Relaxed structures from a DFT study of interstitial Pt inside the layer in free-standing monolayer 2H-MoS2

They can include metastable forms and reference structures, such as a clean host or a free molecule. Learned potentials proposed many of the starting structures, and made any amorphous part.

A slab (Mo36PtS72, charge +2, net moment 2 μB), relaxed in HSE06:
109
Lattice="18.902 0 0 -9.451 16.3696 0 0 0 19" pbc="T T F"
S -7.431 15.204 7.476
S -6.208 12.612 7.814
S -3.092 12.698 7.849
S -4.575 15.44 7.814
S 6.327 1.834 7.868
S 9.482 1.831 7.931
S 3.111 1.881 7.876
S 4.731 4.547 7.868
S 7.896 4.547 7.889
S -3.158 7.249 7.946
S 12.606 7.242 7.931
S -0.017 7.261 7.921
S 3.143 7.277 7.865
S 6.311 7.27 7.86
S 9.461 7.258 7.889
S -4.699 9.954 7.881
S -1.563 9.982 7.89
S 1.575 10.004 7.878
S 4.72 10.009 7.865
S 7.879 9.999 7.868
S 11.026 9.973 7.868
S 0.025 12.733 7.89
S 9.378 12.735 7.876
S 3.154 12.754 7.921
S -1.519 15.462 7.881
S 1.595 15.48 7.946
S 12.633 1.841 8.036
S -1.613 4.528 8.042
S 1.537 4.548 7.953
S 11.045 4.536 7.954
S 14.173 4.508 8.036
S 6.281 12.764 7.953
S 4.723 15.502 8.042
S -0.101 1.904 8.118
S 7.752 15.505 8.118
S 15.75 1.82 8.198
Pt -9.027 16.125 8.864
Mo -7.793 13.599 9.281
Mo -6.223 16.319 9.281
Mo 6.346 0.004 9.41
Mo 4.734 2.722 9.413
Mo 7.875 2.736 9.445
Mo 3.168 5.475 9.428
Mo 6.306 5.458 9.419
Mo 1.58 8.192 9.434
Mo 4.731 8.181 9.406
Mo 7.878 8.18 9.419
Mo 11.019 8.182 9.445
Mo -3.136 10.904 9.427
Mo 0.005 10.91 9.435
Mo 3.146 10.905 9.434
Mo 6.294 10.889 9.427
Mo 9.461 10.909 9.412
Mo 12.62 10.872 9.41
Mo -4.673 13.611 9.37
Mo -1.56 13.634 9.427
Mo 9.448 0.003 9.472
Mo 11.01 2.739 9.526
Mo -0.009 5.496 9.524
Mo 9.445 5.46 9.461
Mo 12.584 5.465 9.526
Mo -1.576 8.195 9.47
Mo 14.172 8.186 9.472
Mo 1.566 13.637 9.47
Mo 4.687 13.629 9.523
Mo 12.554 0.003 9.56
Mo 1.569 2.781 9.552
Mo 15.725 5.496 9.56
Mo 7.827 13.62 9.552
Mo 14.145 2.746 9.652
Mo -1.615 2.863 9.754
Mo 6.165 16.337 9.754
Mo 18.179 0.418 10.849
S -7.839 15.439 10.79
S 3.179 1.76 10.945
S -6.275 12.719 10.901
S 9.517 12.737 10.944
S -4.702 15.445 10.901
S 6.295 1.815 10.974
S 9.406 1.821 11.031
S 4.742 4.54 10.966
S 7.856 4.556 10.992
S 1.652 4.655 11.03
S 0.022 7.337 11.027
S 3.174 7.294 10.969
S 6.3 7.276 10.962
S 9.434 7.288 10.992
S 12.577 7.314 11.031
S -4.719 10.019 10.991
S -1.57 10.024 10.996
S 1.579 10.002 10.984
S 4.722 9.974 10.969
S 7.89 9.993 10.965
S 11.027 10.011 10.974
S 6.246 12.612 11.03
S -3.144 12.728 10.964
S -0.015 12.717 10.996
S 3.108 12.682 11.027
S -1.586 15.447 10.991
S 12.518 1.823 11.132
S 10.982 4.573 11.057
S 14.132 4.618 11.132
S -3.163 7.349 11.054
S 1.506 15.434 11.054
S -1.607 4.749 11.169
S 4.535 15.387 11.169
S 15.694 1.852 11.283
S 0.061 2.408 11.524
S 7.396 15.112 11.524

A slab (Mo36PtS72, net moment 2 μB), relaxed in HSE06:
109
Lattice="18.902 0 0 -9.451 16.3696 0 0 0 19" pbc="T T F"
S 6.374 1.836 7.95
S 9.475 1.828 7.948
S 0.031 1.988 7.945
S 4.781 4.591 7.949
S 7.915 4.571 7.948
S 1.634 4.675 7.92
S -1.561 4.76 7.875
S -3.165 7.331 7.943
S 0.016 7.346 7.94
S 3.178 7.316 7.94
S 6.332 7.297 7.945
S 9.469 7.293 7.948
S 12.604 7.283 7.949
S -4.72 10.006 7.941
S -1.58 10.006 7.937
S 1.55 9.991 7.935
S 4.704 9.982 7.941
S 3.041 12.642 7.933
S -6.226 12.702 7.932
S -3.111 12.7 7.938
S -0.029 12.696 7.934
S 6.186 12.663 7.941
S 4.413 15.298 7.859
S 7.539 15.337 7.934
S -4.518 15.415 7.899
S -1.527 15.438 7.933
S 1.479 15.418 7.936
S 15.817 1.736 8.017
S 12.598 1.805 7.959
S 3.267 1.871 7.975
S 14.194 4.538 7.961
S 11.047 4.557 7.953
S 7.879 10.018 7.951
S 11.026 10.022 7.952
S 9.433 12.784 7.972
S -7.589 15.383 7.952
Pt 0.949 0.386 9.489
Mo 17.472 0.664 9.497
Mo 11.041 2.732 9.499
Mo 14.176 2.709 9.5
Mo 4.818 2.773 9.495
Mo 7.925 2.75 9.498
Mo 1.678 2.94 9.494
Mo -1.554 3.11 9.498
Mo -3.143 5.535 9.498
Mo 3.195 5.526 9.496
Mo 6.345 5.49 9.497
Mo 9.479 5.477 9.498
Mo 12.62 5.464 9.498
Mo 0.03 5.564 9.496
Mo -4.732 8.209 9.498
Mo -1.576 8.218 9.497
Mo 1.587 8.211 9.497
Mo 4.744 8.193 9.497
Mo 7.896 8.203 9.497
Mo 11.035 8.2 9.497
Mo -6.276 10.91 9.496
Mo -3.139 10.9 9.497
Mo -0.017 10.897 9.498
Mo 3.105 10.864 9.498
Mo 6.259 10.88 9.497
Mo 9.448 10.938 9.496
Mo 4.558 13.543 9.499
Mo -7.77 13.575 9.492
Mo -4.639 13.622 9.496
Mo -1.559 13.619 9.498
Mo 1.507 13.593 9.499
Mo 7.731 13.55 9.497
Mo 5.819 16.087 9.499
Mo -5.963 16.31 9.493
Mo 3.01 16.311 9.5
Mo -3.04 16.355 9.497
Mo -0.014 16.361 9.499
S 15.82 1.74 10.984
S 6.372 1.836 11.043
S 9.474 1.829 11.049
S 12.597 1.805 11.04
S 3.266 1.869 11.013
S 0.037 1.984 11.041
S 14.194 4.54 11.037
S 4.78 4.59 11.042
S 7.914 4.571 11.046
S 11.047 4.558 11.044
S 6.331 7.297 11.048
S 9.469 7.294 11.047
S 12.603 7.284 11.046
S 7.88 10.018 11.042
S 11.026 10.023 11.04
S 9.436 12.785 11.018
S -7.596 15.386 11.031
S 1.635 4.672 11.071
S -1.56 4.761 11.12
S -3.165 7.332 11.053
S 0.016 7.346 11.054
S 3.178 7.315 11.053
S -4.721 10.007 11.053
S -1.58 10.006 11.058
S 1.55 9.99 11.06
S 4.705 9.981 11.054
S 3.041 12.641 11.065
S -6.229 12.705 11.057
S -3.113 12.701 11.055
S -0.03 12.695 11.063
S 6.188 12.662 11.054
S 4.414 15.297 11.141
S 7.545 15.337 11.061
S -4.522 15.415 11.091
S -1.529 15.438 11.063
S 1.478 15.417 11.063

A slab (Mo36PtS72, charge -1, net moment 1 μB), relaxed in r2SCAN+rVV10:
109
Lattice="19.0338 0 0 -9.5169 16.4837 0 0 0 19" pbc="T T F"
S 6.408 1.848 7.948
S 9.542 1.84 7.943
S 0.042 2.049 7.935
S 4.809 4.628 7.948
S 7.969 4.6 7.946
S 11.133 4.584 7.949
S 1.652 4.735 7.909
S -1.571 4.799 7.872
S 6.373 7.348 7.942
S 9.538 7.34 7.945
S 12.697 7.332 7.945
S -3.184 7.395 7.935
S 0.015 7.408 7.938
S 3.2 7.384 7.935
S -4.756 10.084 7.937
S -1.594 10.087 7.932
S 1.559 10.072 7.93
S 4.736 10.06 7.935
S 7.926 10.081 7.948
S 3.069 12.739 7.929
S -6.286 12.802 7.924
S -3.145 12.799 7.938
S -0.032 12.793 7.928
S 6.242 12.755 7.934
S 4.465 15.409 7.852
S 7.646 15.449 7.934
S -4.581 15.527 7.895
S -1.549 15.55 7.93
S 1.492 15.526 7.929
S 15.938 1.745 8.01
S 12.696 1.81 7.951
S 3.28 1.888 7.973
S 14.307 4.571 7.956
S 11.107 10.088 7.951
S 9.498 12.841 7.964
S -7.725 15.501 7.971
Pt 0.968 0.474 9.501
Mo 17.629 0.665 9.5
Mo 11.124 2.744 9.5
Mo 14.286 2.724 9.5
Mo 4.841 2.794 9.501
Mo 7.978 2.766 9.501
Mo 1.697 3.006 9.501
Mo -1.573 3.136 9.5
Mo 6.388 5.529 9.501
Mo 9.549 5.51 9.501
Mo 12.717 5.499 9.5
Mo -3.151 5.592 9.501
Mo 0.036 5.609 9.501
Mo 3.215 5.586 9.501
Mo -4.762 8.271 9.501
Mo -1.589 8.288 9.501
Mo 1.598 8.281 9.501
Mo 4.776 8.26 9.501
Mo 7.949 8.255 9.501
Mo 11.116 8.253 9.501
Mo 3.127 10.947 9.501
Mo -6.317 10.996 9.501
Mo -3.166 10.984 9.501
Mo -0.019 10.983 9.501
Mo 6.296 10.961 9.5
Mo 9.508 11.001 9.501
Mo -7.859 13.628 9.501
Mo 4.605 13.642 9.5
Mo 7.811 13.63 9.5
Mo -4.691 13.726 9.501
Mo -1.575 13.72 9.501
Mo 1.518 13.693 9.5
Mo 5.885 16.197 9.5
Mo -6.025 16.423 9.501
Mo 3.042 16.414 9.5
Mo -3.08 16.467 9.501
Mo -0.016 16.477 9.501
S 15.937 1.745 10.99
S 12.696 1.81 11.049
S 3.28 1.888 11.028
S 14.307 4.571 11.044
S 9.497 12.841 11.037
S -7.725 15.501 11.03
S 6.409 1.848 11.054
S 9.542 1.84 11.058
S 0.041 2.049 11.066
S 4.809 4.628 11.053
S 7.969 4.6 11.056
S 11.133 4.583 11.052
S 1.652 4.735 11.093
S -1.571 4.799 11.13
S 6.373 7.348 11.059
S 9.538 7.34 11.056
S 12.697 7.332 11.056
S -3.184 7.395 11.066
S 0.015 7.408 11.064
S 3.201 7.384 11.067
S -4.756 10.084 11.065
S -1.594 10.087 11.07
S 1.559 10.072 11.072
S 4.736 10.06 11.067
S 7.926 10.081 11.053
S 11.107 10.088 11.05
S 3.07 12.739 11.072
S -6.286 12.802 11.078
S -3.144 12.799 11.064
S -0.032 12.793 11.073
S 6.242 12.756 11.066
S 4.465 15.409 11.148
S 7.646 15.449 11.066
S -4.581 15.527 11.107
S -1.549 15.55 11.072
S 1.493 15.527 11.071

A slab (Mo36PtS72, charge -1, net moment 3 μB), relaxed in r2SCAN+rVV10:
109
Lattice="19.0338 0 0 -9.5169 16.4837 0 0 0 19" pbc="T T F"
S 4.454 15.407 7.849
S 6.413 1.849 7.947
S 9.538 1.843 7.943
S 4.806 4.619 7.95
S 7.965 4.605 7.947
S 11.123 4.592 7.949
S 1.635 4.692 7.918
S -1.58 4.799 7.865
S 12.69 7.342 7.945
S -3.189 7.394 7.936
S 0.015 7.398 7.937
S 3.196 7.363 7.94
S 6.372 7.351 7.944
S 9.533 7.35 7.945
S -4.754 10.085 7.937
S -1.589 10.079 7.933
S 1.562 10.063 7.932
S 4.739 10.057 7.939
S 7.935 10.099 7.95
S 11.101 10.103 7.95
S 3.065 12.734 7.928
S -6.271 12.799 7.937
S -3.129 12.79 7.934
S -0.027 12.786 7.929
S 6.238 12.765 7.938
S -7.635 15.485 7.919
S -4.55 15.52 7.896
S -1.538 15.547 7.93
S 1.492 15.526 7.93
S 7.624 15.468 7.922
S 15.898 1.719 8.015
S 12.683 1.817 7.95
S 3.284 1.872 7.974
S 0.034 1.956 7.953
S 14.293 4.577 7.953
S 9.504 12.891 7.971
Pt 0.978 0.378 9.503
Mo 17.596 0.711 9.499
Mo 14.267 2.735 9.499
Mo 4.845 2.787 9.503
Mo 7.977 2.77 9.502
Mo 11.115 2.751 9.501
Mo 1.676 2.95 9.502
Mo -1.573 3.167 9.5
Mo 6.384 5.53 9.503
Mo 9.543 5.519 9.502
Mo 12.708 5.508 9.5
Mo -3.167 5.592 9.5
Mo 0.029 5.604 9.502
Mo 3.209 5.558 9.503
Mo -4.766 8.275 9.501
Mo -1.589 8.281 9.502
Mo 1.597 8.271 9.503
Mo 4.773 8.253 9.503
Mo 7.949 8.267 9.502
Mo 11.11 8.266 9.501
Mo 3.127 10.944 9.502
Mo -6.318 10.993 9.501
Mo -3.159 10.98 9.502
Mo -0.015 10.976 9.502
Mo 6.304 10.967 9.501
Mo 9.516 11.029 9.501
Mo 4.592 13.642 9.501
Mo -7.827 13.692 9.501
Mo -4.664 13.718 9.502
Mo -1.567 13.715 9.502
Mo 1.519 13.691 9.502
Mo 7.795 13.666 9.5
Mo 5.864 16.201 9.499
Mo -6.005 16.405 9.502
Mo 3.035 16.421 9.5
Mo -3.063 16.47 9.502
Mo -0.012 16.478 9.502
S 15.898 1.719 10.983
S 12.684 1.817 11.049
S 3.283 1.872 11.032
S 0.031 1.957 11.049
S 14.294 4.576 11.046
S 9.503 12.892 11.031
S 6.413 1.849 11.058
S 9.54 1.843 11.06
S 4.806 4.619 11.056
S 7.966 4.605 11.057
S 11.124 4.592 11.053
S 1.634 4.692 11.087
S -1.581 4.798 11.136
S 12.69 7.341 11.056
S -3.189 7.393 11.066
S 0.014 7.398 11.067
S 3.196 7.364 11.065
S 6.373 7.352 11.061
S 9.533 7.35 11.058
S -4.754 10.084 11.066
S -1.59 10.079 11.071
S 1.562 10.063 11.073
S 4.739 10.058 11.065
S 7.935 10.1 11.053
S 11.101 10.103 11.053
S 3.066 12.735 11.075
S -6.272 12.799 11.067
S -3.129 12.79 11.07
S -0.027 12.787 11.075
S 6.239 12.766 11.063
S -7.634 15.484 11.085
S -4.55 15.519 11.109
S -1.538 15.547 11.074
S 1.493 15.527 11.072
S 7.624 15.468 11.077
S 4.455 15.408 11.151

A slab (Mo36PtS72, charge -1, net moment 1 μB), relaxed in HSE06:
109
Lattice="18.902 0 0 -9.451 16.3696 0 0 0 19" pbc="T T F"
S 1.642 4.708 7.917
S -1.56 4.771 7.881
S -3.161 7.344 7.942
S 3.18 7.332 7.942
S 6.331 7.295 7.95
S 0.016 7.356 7.944
S -4.719 10.008 7.944
S -1.581 10.014 7.938
S 1.548 9.998 7.936
S 4.703 9.985 7.942
S 3.044 12.644 7.935
S -6.233 12.702 7.929
S -3.119 12.704 7.944
S -0.032 12.698 7.935
S 6.192 12.659 7.941
S 4.421 15.293 7.863
S 7.57 15.337 7.946
S -4.54 15.412 7.902
S -1.537 15.436 7.936
S 1.476 15.412 7.935
S 15.83 1.725 8.022
S 6.367 1.831 7.956
S 9.476 1.823 7.951
S 12.606 1.792 7.961
S 3.26 1.873 7.985
S 0.042 2.042 7.953
S 11.056 4.548 7.956
S 14.209 4.539 7.965
S 4.778 4.594 7.956
S 7.916 4.565 7.953
S 9.473 7.286 7.952
S 12.609 7.278 7.953
S 7.873 10.008 7.956
S 11.031 10.014 7.959
S 9.432 12.752 7.975
S -7.656 15.387 7.984
Pt 0.969 0.471 9.501
Mo 17.503 0.655 9.501
Mo 7.925 2.744 9.5
Mo 11.047 2.722 9.5
Mo 14.187 2.702 9.5
Mo 4.811 2.773 9.5
Mo 1.688 2.991 9.501
Mo -1.565 3.114 9.5
Mo 3.196 5.548 9.5
Mo 6.346 5.488 9.5
Mo 9.484 5.468 9.5
Mo 12.629 5.458 9.5
Mo -3.129 5.556 9.5
Mo 0.038 5.574 9.5
Mo -4.727 8.21 9.5
Mo -1.577 8.229 9.5
Mo 1.588 8.222 9.5
Mo 4.744 8.2 9.5
Mo 7.896 8.195 9.5
Mo 11.04 8.192 9.5
Mo -6.269 10.911 9.5
Mo -3.141 10.903 9.5
Mo -0.019 10.902 9.5
Mo 3.103 10.866 9.5
Mo 6.252 10.878 9.5
Mo 9.444 10.921 9.5
Mo -7.786 13.527 9.5
Mo 4.565 13.54 9.5
Mo 7.743 13.532 9.5
Mo -4.652 13.623 9.5
Mo -1.562 13.62 9.5
Mo 1.504 13.592 9.5
Mo 5.833 16.086 9.5
Mo -5.973 16.305 9.5
Mo -3.052 16.347 9.5
Mo 3.01 16.291 9.5
Mo -0.017 16.357 9.5
S 15.83 1.725 10.979
S 6.367 1.831 11.044
S 9.476 1.823 11.049
S 12.606 1.792 11.039
S 3.261 1.873 11.016
S 0.042 2.042 11.049
S 11.056 4.548 11.044
S 14.209 4.539 11.035
S 4.778 4.594 11.045
S 7.916 4.565 11.047
S 9.473 7.286 11.048
S 12.609 7.278 11.047
S 7.873 10.008 11.045
S 11.031 10.014 11.041
S 9.432 12.752 11.025
S -7.655 15.386 11.018
S 1.642 4.708 11.084
S -1.56 4.772 11.119
S -3.161 7.344 11.058
S 3.18 7.332 11.058
S 6.331 7.295 11.051
S 0.016 7.357 11.056
S -4.719 10.008 11.056
S -1.581 10.014 11.062
S 1.548 9.998 11.064
S 4.702 9.985 11.058
S 3.044 12.644 11.064
S -6.233 12.702 11.072
S -3.119 12.704 11.056
S -0.032 12.698 11.065
S 6.192 12.659 11.059
S 4.42 15.293 11.137
S 7.57 15.337 11.055
S -4.54 15.412 11.098
S -1.536 15.436 11.064
S 1.476 15.412 11.064

A slab (Mo36PtS72, charge -1, net moment 3 μB), relaxed in HSE06:
109
Lattice="18.902 0 0 -9.451 16.3696 0 0 0 19" pbc="T T F"
S 9.474 1.826 7.95
S 1.622 4.66 7.926
S -1.568 4.772 7.873
S -3.167 7.341 7.944
S 0.015 7.349 7.942
S 3.174 7.31 7.946
S -4.719 10.011 7.944
S -1.578 10.007 7.939
S 1.55 9.99 7.937
S 4.705 9.982 7.945
S 3.041 12.64 7.934
S -6.224 12.703 7.944
S -3.105 12.697 7.94
S -0.026 12.694 7.935
S 6.191 12.669 7.944
S 4.414 15.29 7.859
S -7.556 15.368 7.928
S -4.507 15.406 7.902
S -1.523 15.434 7.935
S 1.48 15.414 7.936
S 7.558 15.355 7.938
S 15.78 1.693 8.026
S 6.372 1.832 7.954
S 12.595 1.802 7.96
S 0.044 1.922 7.969
S 3.264 1.856 7.984
S 14.193 4.543 7.962
S 4.773 4.584 7.956
S 7.911 4.57 7.953
S 11.046 4.558 7.956
S 6.329 7.297 7.95
S 9.467 7.296 7.952
S 12.602 7.288 7.953
S 7.88 10.025 7.957
S 11.025 10.028 7.956
S 9.442 12.799 7.98
Pt 0.974 0.352 9.501
Mo 17.465 0.713 9.5
Mo 7.924 2.747 9.5
Mo 11.038 2.73 9.5
Mo 14.168 2.716 9.5
Mo 4.815 2.765 9.5
Mo 1.667 2.925 9.501
Mo -1.56 3.152 9.501
Mo 3.186 5.518 9.501
Mo 6.341 5.488 9.5
Mo 9.477 5.478 9.5
Mo 12.619 5.467 9.5
Mo -3.15 5.553 9.501
Mo 0.027 5.572 9.501
Mo -4.733 8.216 9.5
Mo -1.577 8.222 9.501
Mo 1.585 8.213 9.501
Mo 4.74 8.192 9.5
Mo 7.894 8.206 9.5
Mo 11.033 8.204 9.5
Mo -6.273 10.911 9.5
Mo -3.136 10.901 9.5
Mo -0.015 10.897 9.5
Mo 3.104 10.863 9.5
Mo 6.259 10.884 9.5
Mo 9.451 10.948 9.5
Mo 4.555 13.538 9.5
Mo -7.764 13.596 9.5
Mo -4.627 13.616 9.5
Mo -1.554 13.616 9.5
Mo 1.508 13.591 9.5
Mo 7.734 13.56 9.5
Mo 5.817 16.086 9.5
Mo -5.952 16.289 9.501
Mo 3.008 16.304 9.5
Mo -3.034 16.35 9.5
Mo -0.011 16.359 9.5
S 15.78 1.693 10.974
S 6.372 1.832 11.047
S 12.595 1.802 11.04
S 0.044 1.922 11.033
S 3.265 1.855 11.017
S 14.193 4.543 11.039
S 4.774 4.584 11.045
S 7.911 4.57 11.048
S 11.046 4.558 11.045
S 9.467 7.296 11.049
S 12.602 7.288 11.048
S 7.88 10.025 11.044
S 11.025 10.028 11.044
S 9.442 12.799 11.02
S 9.474 1.826 11.05
S 1.622 4.66 11.075
S -1.568 4.772 11.128
S -3.167 7.341 11.057
S 0.015 7.349 11.059
S 3.174 7.31 11.055
S 6.329 7.297 11.05
S -4.719 10.011 11.057
S -1.578 10.007 11.062
S 1.55 9.99 11.064
S 4.705 9.982 11.056
S 3.041 12.64 11.067
S -6.224 12.703 11.056
S -3.104 12.697 11.061
S -0.026 12.694 11.065
S 6.191 12.669 11.056
S 4.414 15.29 11.141
S -7.555 15.368 11.074
S -4.506 15.405 11.098
S -1.523 15.434 11.065
S 1.48 15.415 11.064
S 7.557 15.355 11.062

A slab (Mo36PtS72, charge -2), relaxed in r2SCAN+rVV10:
109
Lattice="19.0338 0 0 -9.5169 16.4837 0 0 0 19" pbc="T T F"
Pt 0.544 0.314 7.493
S -0.121 2.392 7.858
S -7.506 15.183 7.857
S 3.141 1.812 8.228
S 6.35 1.817 8.298
S 9.52 1.823 8.345
S 15.823 1.82 8.313
S 4.749 4.59 8.298
S 7.93 4.578 8.339
S -1.649 4.692 8.328
S 1.581 4.686 8.274
S 6.339 7.332 8.345
S -0.012 7.381 8.348
S 3.169 7.369 8.334
S -6.277 12.708 8.327
S -3.13 12.782 8.348
S 6.339 12.825 8.345
S 9.488 12.792 8.313
S -4.668 15.51 8.274
S -1.55 15.543 8.334
S 4.76 15.56 8.345
S 12.68 1.832 8.353
S 11.101 4.58 8.365
S 14.262 4.602 8.367
S 9.518 7.323 8.365
S 12.692 7.327 8.39
S -3.182 7.356 8.387
S -4.737 10.049 8.386
S 11.116 10.049 8.366
S -1.576 10.079 8.383
S 1.59 10.092 8.366
S 4.757 10.086 8.354
S 7.927 10.064 8.353
S 0.019 12.813 8.366
S 3.179 12.824 8.365
S 1.597 15.559 8.353
S 7.967 15.588 8.361
Mo 1.493 2.789 9.73
Mo -6.355 16.381 9.731
Mo 4.732 2.731 9.816
Mo -1.614 2.801 9.798
Mo -7.897 13.685 9.797
Mo 15.857 0 9.892
Mo 7.914 2.736 9.881
Mo 11.093 2.743 9.91
Mo 14.268 2.755 9.898
Mo -3.193 5.53 9.934
Mo -0.007 5.538 9.869
Mo 3.17 5.52 9.861
Mo 6.327 5.485 9.881
Mo 9.505 5.487 9.912
Mo 12.678 5.492 9.933
Mo 7.923 8.235 9.91
Mo 11.096 8.233 9.933
Mo -1.583 8.258 9.939
Mo 1.587 8.26 9.912
Mo 4.755 8.251 9.903
Mo -6.323 10.953 9.934
Mo -3.156 10.983 9.939
Mo 0.013 10.996 9.933
Mo 3.179 10.996 9.921
Mo 6.344 10.993 9.907
Mo 9.521 10.978 9.898
Mo -4.723 13.707 9.869
Mo -1.57 13.727 9.912
Mo 1.596 13.738 9.921
Mo 4.765 13.74 9.915
Mo 7.929 13.732 9.892
Mo -3.151 16.469 9.861
Mo 0.007 16.475 9.903
Mo 3.176 16.481 9.907
Mo 0.024 0.012 9.985
Mo -4.756 8.243 9.955
S 3.093 1.786 11.28
S -0.02 1.887 11.345
S -7.892 15.521 11.345
S 6.292 1.823 11.403
S 15.89 1.852 11.415
S 1.578 4.542 11.368
S 4.725 4.537 11.404
S -1.576 4.581 11.429
S 7.9 4.56 11.444
S -6.336 12.828 11.428
S 9.549 12.835 11.415
S -4.794 15.578 11.368
S 9.494 1.827 11.452
S 12.692 1.83 11.459
S 11.083 4.567 11.475
S 14.269 4.568 11.479
S -3.165 7.335 11.507
S 0.014 7.325 11.47
S 3.173 7.317 11.451
S 6.33 7.307 11.452
S 9.497 7.314 11.475
S 12.676 7.318 11.497
S -4.746 10.074 11.507
S -1.569 10.083 11.498
S 1.6 10.077 11.482
S 4.768 10.074 11.468
S 7.932 10.075 11.459
S 11.091 10.073 11.479
S -3.166 12.833 11.47
S 0.011 12.83 11.481
S 3.186 12.828 11.477
S 6.362 12.824 11.463
S -1.593 15.572 11.45
S 1.592 15.575 11.468
S 4.771 15.581 11.463
S 7.929 15.567 11.471

A slab (Mo36PtS72, charge -2), relaxed in r2SCAN+rVV10:
109
Lattice="19.0338 0 0 -9.5169 16.4837 0 0 0 19" pbc="T T F"
Pt -0.001 0.001 7.263
S 0.001 1.94 8.474
S -7.836 15.513 8.473
S 7.837 15.512 8.473
S 3.182 1.836 8.587
S 6.352 1.835 8.617
S 9.516 1.831 8.629
S 12.681 1.834 8.616
S 15.851 1.836 8.586
S -1.595 4.609 8.596
S 1.594 4.61 8.597
S 4.765 4.583 8.617
S 7.932 4.579 8.63
S 11.101 4.579 8.629
S 14.268 4.583 8.616
S -3.173 7.332 8.625
S 0 7.337 8.622
S 3.172 7.333 8.625
S 6.345 7.325 8.629
S 9.516 7.324 8.629
S 12.688 7.325 8.628
S -4.753 10.069 8.625
S -1.584 10.074 8.629
S 1.584 10.074 8.629
S 4.752 10.069 8.625
S 7.929 10.064 8.617
S 11.104 10.064 8.616
S -6.321 12.797 8.596
S -3.163 12.814 8.622
S 0 12.818 8.629
S 3.162 12.814 8.622
S 6.321 12.797 8.596
S 9.516 12.809 8.586
S -4.727 15.558 8.597
S -1.58 15.564 8.625
S 1.58 15.564 8.625
S 4.727 15.558 8.596
Mo -0.001 0 10.068
Mo -1.571 2.757 10.125
Mo 1.571 2.758 10.126
Mo -7.914 13.744 10.125
Mo 7.913 13.744 10.125
Mo -6.343 16.464 10.126
Mo 6.343 16.464 10.125
Mo 6.349 0.003 10.171
Mo 12.685 0.003 10.17
Mo 7.927 2.746 10.18
Mo 11.107 2.746 10.18
Mo 4.771 2.755 10.167
Mo 14.262 2.754 10.165
Mo 0 5.494 10.163
Mo 3.178 5.496 10.171
Mo 6.342 5.491 10.18
Mo 9.517 5.494 10.183
Mo 12.691 5.491 10.18
Mo 15.856 5.496 10.17
Mo -4.754 8.244 10.182
Mo -1.589 8.243 10.181
Mo 1.588 8.243 10.181
Mo 4.753 8.244 10.183
Mo 7.932 8.245 10.18
Mo 11.101 8.245 10.18
Mo -3.172 10.985 10.181
Mo 0 10.988 10.184
Mo 3.172 10.985 10.181
Mo 6.345 10.983 10.171
Mo 9.517 10.973 10.166
Mo 12.688 10.982 10.17
Mo -4.758 13.735 10.163
Mo -1.583 13.737 10.181
Mo 1.583 13.737 10.181
Mo 4.758 13.736 10.163
Mo 0 16.477 10.183
S -0.001 1.795 11.648
S -7.963 15.585 11.648
S 7.962 15.586 11.648
S 3.155 1.821 11.683
S 6.337 1.83 11.728
S 9.517 1.831 11.734
S 12.697 1.83 11.727
S 15.878 1.821 11.682
S -1.584 4.56 11.709
S 1.583 4.561 11.71
S 4.753 4.573 11.728
S 7.928 4.577 11.735
S 11.105 4.577 11.735
S 14.28 4.572 11.727
S -3.171 7.319 11.733
S 0 7.318 11.729
S 3.17 7.32 11.733
S 6.345 7.325 11.735
S 9.517 7.328 11.735
S 12.689 7.325 11.734
S -4.763 10.077 11.733
S -1.588 10.072 11.737
S 1.587 10.072 11.737
S 4.762 10.078 11.733
S 7.933 10.08 11.728
S 11.1 10.08 11.727
S -6.359 12.831 11.709
S -3.179 12.823 11.729
S 0 12.822 11.737
S 3.178 12.824 11.729
S 6.358 12.831 11.709
S 9.516 12.839 11.682
S -4.774 15.573 11.71
S -1.592 15.568 11.733
S 1.593 15.569 11.733
S 4.775 15.574 11.709
